Relaxed structures: ZrSe2 on PdS2

In the stack, the two sheets are strained by up to about 3% to share a cell.

The stack (Pd10S20Se24Zr12), relaxed in r2SCAN+rVV10:
66
Lattice="7.6604 0 0 3.6201 19.5225 0 0 0 21.6551" pbc="T T F"
S 4.895 1.977 6.997
S 1.86 2.789 6.979
S 8.691 5.889 7.016
S 5.646 6.682 7.001
S 4.816 9.777 7.009
S 9.433 10.584 6.99
S 8.599 13.691 6.999
S 5.568 14.49 7.006
S 4.733 17.592 7.009
S 9.348 18.389 7.006
Pd 3.704 11.702 7.649
Pd 11.277 19.518 7.645
Pd 3.833 -0.001 7.657
Pd 3.786 3.902 7.661
Pd 7.623 3.912 7.653
Pd 3.747 7.808 7.666
Pd 7.574 7.81 7.666
Pd 7.539 11.713 7.657
Pd 3.666 15.616 7.655
Pd 7.491 15.616 7.669
S 1.923 1.132 8.254
S 6.551 1.935 8.254
S 5.718 5.04 8.299
S 2.67 5.831 8.3
S 1.844 8.949 8.299
S 6.458 9.74 8.291
S 5.63 12.833 8.288
S 2.596 13.634 8.255
S 9.424 16.741 8.298
S 6.37 17.549 8.299
Se 6.045 1.233 11.542
Se 4.098 4.493 11.517
Se 7.932 4.494 11.501
Se 2.149 7.745 11.527
Se 5.977 7.747 11.505
Se 4.028 11.005 11.497
Se 7.864 11.006 11.504
Se 5.91 14.269 11.519
Se 9.735 14.269 11.54
Se 3.96 17.516 11.505
Se 7.792 17.517 11.527
Se 2.222 1.24 11.554
Zr 0.311 0.167 13.096
Zr 4.142 0.17 13.102
Zr 2.189 3.424 13.094
Zr 6.022 3.422 13.088
Zr 4.074 6.675 13.084
Zr 7.901 6.674 13.08
Zr 2.122 9.937 13.085
Zr 5.952 9.931 13.079
Zr 4.003 13.188 13.083
Zr 7.829 13.19 13.084
Zr 5.881 16.445 13.092
Zr 9.715 16.447 13.095
Se 4.044 8.858 14.649
Se 7.87 8.857 14.648
Se 4.113 2.355 14.661
Se 7.939 2.354 14.658
Se 2.161 5.602 14.655
Se 5.994 5.601 14.654
Se 5.92 12.109 14.651
Se 9.752 12.109 14.653
Se 3.974 15.363 14.656
Se 7.801 15.364 14.657
Se 5.85 18.611 14.667
Se 9.685 18.613 14.671
